Relaxed structures: Fm-3m VH2(111) on P63mc AlN(10-10)

2 cells of VH2(111) on 1 of AlN(10-10), with [10-1] along [1-210]; the film is strained by +4.9% and −2.9% in the plane and −0.5% along its normal. The learned potential PET-MAD placed the film on the substrate, for up to three pairs of terminations. DFT then relaxed up to 6 Å on each side of the interface, with the rest of the substrate held and the rest of the film rigid, and the same atoms of each slab alone.

The strained slab of Fm-3m VH2(111) alone (16 H and 8 V atoms), relaxed in r2SCAN+rVV10:
24
Lattice="3.1016 0 0 0 4.9718 0 0 0 22.4" pbc="T T F"
H 0.005 1.384 6.847
H 1.556 3.87 6.848
V 1.556 0.58 7.66
V 0.005 3.066 7.661
H 1.556 2.287 8.169
H 0.005 4.773 8.169
H 1.556 0.564 9.408
H 0.005 3.05 9.409
V 1.556 2.264 9.999
V 0.005 4.749 9.999
H 0.005 1.467 10.586
H 1.556 3.953 10.586
H 1.556 2.234 11.813
H 0.005 4.72 11.813
V 0.005 1.444 12.391
V 1.556 3.93 12.391
H 1.557 0.66 12.99
H 0.006 3.146 12.99
H 0.004 1.445 14.22
H 1.555 3.93 14.22
V 1.556 0.667 14.735
V 0.005 3.153 14.735
H 1.558 2.334 15.502
H 0.007 4.82 15.502
